Tetragonal La2Bi2O4I3Br from first principles

La2Bi2O4I3Br was modelled from LaBiO2I2 (P4mm; itself a constructed crystal) by replacing 25% of the I by Br in an ordered pattern.

HSE06+D3: hybrid DFT (VASP), gave the structure
G0W0@r2SCAN: many-body GW (VASP), at the HSE06+D3 geometry

Computing times, on virtual CPUs of a shared Intel Xeon server
Method | k-points | One run
HSE06+D3 (VASP) | 2×2×2 | 7.8 min on 6 CPUs
r2SCAN+D3(BJ) (VASP) | 4×4×4 | 5.3 min on 2 CPUs
G0W0@r2SCAN (VASP) | 2×2×2 | 15 min on 16 CPUs
evGW0@r2SCAN (VASP) | 2×2×2 | 14 min on 16 CPUs
One run is the wall time to compute the 12-atom cell from scratch, at fixed geometry with those k-points, plus any analysis of its bands, orbitals and charges, which differs between methods. Semilocal runs correct the energies, forces and stresses of HSE06+D3 (VASP) for a coarse k-mesh, and a single run's time leaves them out.

The G0W0@r2SCAN gap is rough, as its basis and k-mesh aren't fully converged. Spin-orbit coupling is left out of the properties listed below, though the crystal holds Bi and I. Optical values are for the mean permittivity over polarisations, from direct transitions, broadened by 0.1 eV or more, and lack excitons, local fields and phonons. They have a k-mesh of their own, which can leave them a few per cent off. For G0W0@r2SCAN they come from the transitions of r2SCAN+D3(BJ), all moved by the difference between the direct gaps, which can jump by a few tenths of an eV where that gap changes its k-point or its bands. For HSE06+D3 they come from its own bands, often on a coarser mesh. The onset of absorption is not the band gap. In tests on known crystals, it was typically 23% too low in PBEsol and 8% too low in r2SCAN, but 9% too high with the hybrid HSE06. HSE06+D3 (VASP): In tests on layered crystals, this functional mostly had a layer's own lattice within 1%, but put the layers 2 to 3% too far apart. The HSE06+D3 k-mesh is coarse, which can put its gap about 0.1 eV off.

The crystal is tetragonal (I4mm). Its primitive cell in POSCAR format:
La2Bi2O4I3Br
1.0
-4.0344 4.0344 0
-4.0344 -4.0344 0
4.0344 0 9.2788
O Br I La Bi
4 1 3 2 2
Direct
0.8128 0.8128 0.1267
0.3139 0.3139 0.1267
0.3139 0.8128 0.1267
0.8128 0.3139 0.1267
0.2126 0.2126 0.4252
0.7271 0.7271 0.4543
0.3948 0.8948 0.7895
0.8948 0.3948 0.7895
0.9973 0.9973 0.9946
0.4963 0.4963 0.9927
0.127 0.627 0.254
0.627 0.127 0.254

Method | Band gap (eV) | Volume per atom (Å³) | Onset of strong absorption (10 per μm), in eV
HSE06+D3 | 2.70 | 25.17 | 4.07
G0W0@r2SCAN | 3.12 | n/a | 4.46

In HSE06+D3 the gap is indirect; the valence edge is mainly I p; the conduction edge is mainly Bi p. The self-consistent evGW0@r2SCAN in the program VASP gives a band gap of 3.24 eV. PBEsol+D3(BJ) in the program GPAW disagrees on the volume per atom, giving 22.54 Å³. Local-orbital vdW-DF-C09 in the program SIESTA disagrees on the band gap, giving 1.69 eV.

Its HSE06+D3 energy of mixing from LaBiO2I2 and LaBiO2Br2 in the P4mm structure is +10 meV/atom.